Relaxed crystal structures

Y4Cd3In (R-3m), relaxed in r2SCAN+rVV10:
{"group": "R-3m", "cell": {"a": 5.263, "c": 25.822}, "sites": [["Y", "6c", 0, 0, 0.1246], ["Y", "6c", 0, 0, 0.3746], ["Cd", "3a", 0, 0, 0], ["Cd", "6c", 0, 0, 0.2516], ["In", "3b", 0, 0, 0.5]]}

Ti2Zn2In (Cmmm), relaxed in r2SCAN+rVV10:
{"group": "Cmmm", "cell": {"a": 4.186, "b": 13.137, "c": 2.964}, "sites": [["Ti", "4i", 0, 0.1185, 0], ["Zn", "4j", 0, 0.2967, 0.5], ["In", "2c", 0.5, 0, 0.5]]}

Ti2Zn2In (P4/m), relaxed in r2SCAN+rVV10:
{"group": "P4/m", "cell": {"a": 6.436, "c": 3.972}, "sites": [["In", "1a", 0, 0, 0], ["In", "1d", 0.5, 0.5, 0.5], ["Ti", "4j", 0.3903, 0.1969, 0], ["Zn", "4k", 0.0959, 0.311, 0.5]]}

Na3Mg2In3 (P-62m), relaxed in r2SCAN+rVV10:
{"group": "P-62m", "cell": {"a": 8.706, "c": 3.083}, "sites": [["Na", "3f", 0.2454, 0, 0], ["Mg", "2c", "1/3", "2/3", 0], ["In", "3g", 0.6095, 0, 0.5]]}

Zr3Tc2In (P4/mmm), relaxed in r2SCAN+rVV10:
{"group": "P4/mmm", "cell": {"a": 3.35, "c": 10.171}, "sites": [["Zr", "1a", 0, 0, 0], ["Zr", "2g", 0, 0, 0.3083], ["Tc", "2h", 0.5, 0.5, 0.1633], ["In", "1d", 0.5, 0.5, 0.5]]}

Zr3Tc2In (P-3m1), relaxed in r2SCAN+rVV10:
{"group": "P-3m1", "cell": {"a": 4.721, "c": 5.86}, "sites": [["In", "1a", 0, 0, 0], ["Zr", "1b", 0, 0, 0.5], ["Zr", "2d", "1/3", "2/3", 0.8083], ["Tc", "2d", "1/3", "2/3", 0.3278]]}

Tb2In3Sn3 (Pmmm), relaxed in r2SCAN+rVV10:
{"group": "Pmmm", "cell": {"a": 4.652, "b": 4.718, "c": 9.036}, "sites": [["Tb", "2q", 0, 0, 0.2528], ["In", "1e", 0, 0.5, 0], ["In", "2t", 0.5, 0.5, 0.247], ["Sn", "1b", 0.5, 0, 0], ["Sn", "1d", 0.5, 0, 0.5], ["Sn", "1g", 0, 0.5, 0.5]]}

Na3Mg2In3 (R-3m), relaxed in r2SCAN+rVV10:
{"group": "R-3m", "cell": {"a": 5.099, "c": 50.988}, "sites": [["In", "6c", 0, 0, 0.0336], ["Mg", "6c", 0, 0, 0.096], ["Na", "6c", 0, 0, 0.157], ["Mg", "6c", 0, 0, 0.22], ["In", "6c", 0, 0, 0.2798], ["Na", "6c", 0, 0, 0.3424], ["Na", "6c", 0, 0, 0.4053], ["In", "6c", 0, 0, 0.4664]]}

NaIn (Fd-3m), relaxed in r2SCAN+rVV10:
{"group": "Fd-3m", "origin": 1, "cell": {"a": 7.275}, "sites": [["In", "8a", 0, 0, 0], ["Na", "8b", 0.5, 0.5, 0.5]]}
